Relaxed structures from a DFT study of CC(O)O adsorbed on Cu(111)

They can include metastable forms and reference structures, such as a clean host or a free molecule. Learned potentials proposed many of the starting structures, and made any amorphous part.

A slab (C2Cu64O2), relaxed in rev-vdW-DF2 with the first 32 atoms held:
68
Lattice="10.2041 0 0 -5.102 8.837 0 0 0 22.5" pbc="T T F"
Cu 1.276 0.736 6
Cu 3.826 0.736 6
Cu 6.378 0.736 6
Cu 8.929 0.736 6
Cu 0 2.946 6
Cu 2.551 2.946 6
Cu 5.102 2.946 6
Cu 7.653 2.946 6
Cu -1.276 5.155 6
Cu 1.275 5.155 6
Cu 3.826 5.155 6
Cu 6.378 5.155 6
Cu -2.551 7.364 6
Cu 0 7.364 6
Cu 2.551 7.364 6
Cu 5.102 7.364 6
Cu 0 0 8.083
Cu 2.551 0 8.083
Cu 5.102 0 8.083
Cu 7.653 0 8.083
Cu -1.276 2.209 8.083
Cu 1.275 2.209 8.083
Cu 3.826 2.209 8.083
Cu 6.378 2.209 8.083
Cu -2.551 4.418 8.083
Cu 0 4.418 8.083
Cu 2.551 4.418 8.083
Cu 5.102 4.418 8.083
Cu -3.827 6.628 8.083
Cu -1.276 6.628 8.083
Cu 1.276 6.628 8.083
Cu 3.826 6.628 8.083
Cu -0.013 1.489 10.136
Cu 5.056 1.484 10.143
Cu 7.62 1.491 10.133
Cu -1.3 3.694 10.149
Cu 3.784 3.692 10.137
Cu 6.334 3.69 10.132
Cu -2.583 5.909 10.149
Cu 5.07 5.894 10.131
Cu -3.845 8.125 10.127
Cu 2.486 1.474 10.196
Cu 1.25 3.703 10.153
Cu -0.019 5.914 10.152
Cu 2.527 5.936 10.193
Cu -1.295 8.12 10.15
Cu 1.28 8.107 10.193
Cu 3.799 8.115 10.177
Cu 3.764 0.756 12.218
Cu 6.303 0.791 12.192
Cu 8.843 0.891 12.176
Cu -0.024 3.014 12.208
Cu 2.501 2.954 12.215
Cu 5.047 2.96 12.215
Cu 7.591 3.004 12.194
Cu 3.794 5.128 12.197
Cu 6.358 5.137 12.192
Cu -1.3 5.182 12.211
Cu 1.249 5.186 12.21
Cu 5.153 7.271 12.156
Cu -2.545 7.374 12.203
Cu -0.024 7.388 12.212
Cu 1.199 0.746 12.416
Cu 2.551 7.407 12.408
C 4.849 8.711 13.359
O 2.924 7.701 14.314
C 4.072 8.29 14.554
O 4.542 8.51 15.666

A slab (C2Cu64O2), relaxed in rev-vdW-DF2 with the first 32 atoms held:
68
Lattice="10.2041 0 0 -5.102 8.837 0 0 0 22.5" pbc="T T F"
Cu 1.276 0.736 6
Cu 3.826 0.736 6
Cu 6.378 0.736 6
Cu 8.929 0.736 6
Cu 0 2.946 6
Cu 2.551 2.946 6
Cu 5.102 2.946 6
Cu 7.653 2.946 6
Cu -1.276 5.155 6
Cu 1.275 5.155 6
Cu 3.826 5.155 6
Cu 6.378 5.155 6
Cu -2.551 7.364 6
Cu 0 7.364 6
Cu 2.551 7.364 6
Cu 5.102 7.364 6
Cu 0 0 8.083
Cu 2.551 0 8.083
Cu 5.102 0 8.083
Cu 7.653 0 8.083
Cu -1.276 2.209 8.083
Cu 1.275 2.209 8.083
Cu 3.826 2.209 8.083
Cu 6.378 2.209 8.083
Cu -2.551 4.418 8.083
Cu 0 4.418 8.083
Cu 2.551 4.418 8.083
Cu 5.102 4.418 8.083
Cu -3.827 6.628 8.083
Cu -1.276 6.628 8.083
Cu 1.276 6.628 8.083
Cu 3.826 6.628 8.083
Cu 2.521 1.505 10.137
Cu 5.068 1.507 10.143
Cu -2.583 5.91 10.149
Cu -0.023 5.907 10.149
Cu 2.53 5.894 10.136
Cu 5.072 5.895 10.127
Cu -3.845 8.127 10.131
Cu -1.304 8.135 10.132
Cu 1.242 8.12 10.133
Cu -0.051 1.471 10.193
Cu 7.65 1.466 10.193
Cu -1.305 3.687 10.152
Cu 1.245 3.693 10.153
Cu 3.792 3.738 10.196
Cu 6.351 3.69 10.15
Cu 3.8 8.117 10.177
Cu 1.282 0.779 12.197
Cu 3.786 0.777 12.215
Cu 6.292 0.774 12.192
Cu -0.041 2.954 12.211
Cu 2.519 2.985 12.215
Cu 5.053 2.991 12.218
Cu 7.62 2.955 12.212
Cu 1.203 5.142 12.208
Cu 6.372 5.145 12.203
Cu -1.312 5.163 12.211
Cu -2.546 7.391 12.192
Cu -0.082 7.389 12.194
Cu 2.373 7.362 12.176
Cu 5.207 7.367 12.157
Cu 8.892 0.716 12.408
Cu 3.78 5.217 12.417
C 3.808 6.911 13.359
O 8.827 0.246 14.314
C 3.784 7.794 14.555
O 3.825 7.277 15.666

A slab (C2Cu64O2), relaxed in rev-vdW-DF2 with the first 32 atoms held:
68
Lattice="10.2041 0 0 -5.102 8.837 0 0 0 22.5" pbc="T T F"
Cu 1.276 0.736 6
Cu 3.826 0.736 6
Cu 6.378 0.736 6
Cu 8.929 0.736 6
Cu 0 2.946 6
Cu 2.551 2.946 6
Cu 5.102 2.946 6
Cu 7.653 2.946 6
Cu -1.276 5.155 6
Cu 1.275 5.155 6
Cu 3.826 5.155 6
Cu 6.378 5.155 6
Cu -2.551 7.364 6
Cu 0 7.364 6
Cu 2.551 7.364 6
Cu 5.102 7.364 6
Cu 0 0 8.083
Cu 2.551 0 8.083
Cu 5.102 0 8.083
Cu 7.653 0 8.083
Cu -1.276 2.209 8.083
Cu 1.275 2.209 8.083
Cu 3.826 2.209 8.083
Cu 6.378 2.209 8.083
Cu -2.551 4.418 8.083
Cu 0 4.418 8.083
Cu 2.551 4.418 8.083
Cu 5.102 4.418 8.083
Cu -3.827 6.628 8.083
Cu -1.276 6.628 8.083
Cu 1.276 6.628 8.083
Cu 3.826 6.628 8.083
Cu 5.068 1.471 10.129
Cu 1.24 3.697 10.148
Cu 3.79 3.704 10.132
Cu -2.567 5.921 10.13
Cu -0.013 5.9 10.143
Cu 5.064 5.912 10.132
Cu -1.288 8.107 10.129
Cu 1.262 8.107 10.143
Cu 3.796 8.124 10.148
Cu -0.035 1.493 10.155
Cu 2.526 1.488 10.15
Cu 7.613 1.524 10.192
Cu -1.34 3.69 10.191
Cu 6.346 3.7 10.179
Cu 2.562 5.885 10.197
Cu -3.853 8.114 10.15
Cu 3.762 0.707 12.189
Cu 6.332 0.707 12.193
Cu 1.222 0.767 12.212
Cu 8.878 0.768 12.212
Cu 4.945 2.822 12.171
Cu 2.462 2.947 12.203
Cu -0.052 2.974 12.213
Cu -1.274 5.208 12.193
Cu 1.271 5.17 12.22
Cu 6.406 5.352 12.169
Cu -2.558 7.434 12.189
Cu -0.017 7.373 12.21
Cu 2.536 7.36 12.22
Cu 5.057 7.441 12.202
Cu 7.564 2.995 12.402
Cu 3.874 5.128 12.411
C 5.392 4.251 13.328
O 7.236 3.186 14.34
C 6.118 3.833 14.555
O 5.642 4.115 15.649

A slab (C2Cu64O2), relaxed in rev-vdW-DF2 with the first 32 atoms held:
68
Lattice="10.2041 0 0 -5.102 8.837 0 0 0 22.5" pbc="T T F"
Cu 1.276 0.736 6
Cu 3.826 0.736 6
Cu 6.378 0.736 6
Cu 8.929 0.736 6
Cu 0 2.946 6
Cu 2.551 2.946 6
Cu 5.102 2.946 6
Cu 7.653 2.946 6
Cu -1.276 5.155 6
Cu 1.275 5.155 6
Cu 3.826 5.155 6
Cu 6.378 5.155 6
Cu -2.551 7.364 6
Cu 0 7.364 6
Cu 2.551 7.364 6
Cu 5.102 7.364 6
Cu 0 0 8.083
Cu 2.551 0 8.083
Cu 5.102 0 8.083
Cu 7.653 0 8.083
Cu -1.276 2.209 8.083
Cu 1.275 2.209 8.083
Cu 3.826 2.209 8.083
Cu 6.378 2.209 8.083
Cu -2.551 4.418 8.083
Cu 0 4.418 8.083
Cu 2.551 4.418 8.083
Cu 5.102 4.418 8.083
Cu -3.827 6.628 8.083
Cu -1.276 6.628 8.083
Cu 1.276 6.628 8.083
Cu 3.826 6.628 8.083
Cu -0.018 1.488 10.146
Cu 5.078 1.49 10.146
Cu -1.311 3.706 10.119
Cu 6.352 3.69 10.148
Cu -2.593 5.905 10.132
Cu -0.025 5.903 10.148
Cu 2.53 5.908 10.142
Cu 5.067 5.908 10.14
Cu 2.521 1.489 10.171
Cu 7.649 1.482 10.169
Cu 1.262 3.696 10.174
Cu 3.774 3.681 10.181
Cu -3.857 8.13 10.162
Cu -1.304 8.116 10.153
Cu 1.252 8.115 10.15
Cu 3.792 8.133 10.171
Cu 3.846 0.722 12.193
Cu 6.357 0.745 12.209
Cu 5.081 2.96 12.201
Cu 7.592 2.977 12.226
Cu -0.096 3.098 12.173
Cu -1.331 5.215 12.191
Cu 1.247 5.214 12.2
Cu 3.788 5.173 12.205
Cu 6.336 5.172 12.204
Cu 5.062 7.341 12.203
Cu -2.574 7.357 12.188
Cu -0.025 7.379 12.223
Cu 2.509 7.373 12.206
Cu 1.271 0.698 12.256
Cu 2.545 2.982 12.328
Cu 8.865 0.693 12.362
C -0.109 1.654 13.398
O 2.122 1.75 13.956
C 0.865 1.86 14.48
O 0.625 2.072 15.648

A slab (C2Cu64O2), relaxed in rev-vdW-DF2 with the first 32 atoms held:
68
Lattice="10.2041 0 0 -5.102 8.837 0 0 0 22.5" pbc="T T F"
Cu 1.276 0.736 6
Cu 3.826 0.736 6
Cu 6.378 0.736 6
Cu 8.929 0.736 6
Cu 0 2.946 6
Cu 2.551 2.946 6
Cu 5.102 2.946 6
Cu 7.653 2.946 6
Cu -1.276 5.155 6
Cu 1.275 5.155 6
Cu 3.826 5.155 6
Cu 6.378 5.155 6
Cu -2.551 7.364 6
Cu 0 7.364 6
Cu 2.551 7.364 6
Cu 5.102 7.364 6
Cu 0 0 8.083
Cu 2.551 0 8.083
Cu 5.102 0 8.083
Cu 7.653 0 8.083
Cu -1.276 2.209 8.083
Cu 1.275 2.209 8.083
Cu 3.826 2.209 8.083
Cu 6.378 2.209 8.083
Cu -2.551 4.418 8.083
Cu 0 4.418 8.083
Cu 2.551 4.418 8.083
Cu 5.102 4.418 8.083
Cu -3.827 6.628 8.083
Cu -1.276 6.628 8.083
Cu 1.276 6.628 8.083
Cu 3.826 6.628 8.083
Cu -0.019 1.493 10.149
Cu 5.082 1.494 10.124
Cu 1.235 3.69 10.145
Cu 3.788 3.712 10.116
Cu -0.046 5.908 10.144
Cu 2.507 5.9 10.134
Cu 1.249 8.097 10.116
Cu 3.8 8.12 10.15
Cu 2.559 1.484 10.186
Cu 7.621 1.5 10.177
Cu -1.343 3.681 10.194
Cu 6.359 3.697 10.183
Cu -2.577 5.914 10.15
Cu 5.079 5.911 10.151
Cu -3.846 8.123 10.153
Cu -1.298 8.146 10.187
Cu 6.378 0.636 12.161
Cu 8.935 0.736 12.195
Cu 1.275 0.764 12.218
Cu -0.048 2.963 12.209
Cu 2.469 2.993 12.211
Cu 4.973 3.082 12.164
Cu -1.328 5.177 12.206
Cu 1.223 5.175 12.204
Cu 3.77 5.218 12.189
Cu 6.342 5.233 12.202
Cu -0.043 7.34 12.213
Cu -2.572 7.415 12.214
Cu 2.534 7.356 12.19
Cu 5.081 7.398 12.225
Cu 7.587 2.95 12.411
Cu 3.834 0.776 12.466
C 5.319 1.661 13.37
O 7.226 2.696 14.326
C 6.089 2.087 14.566
O 5.624 1.854 15.678
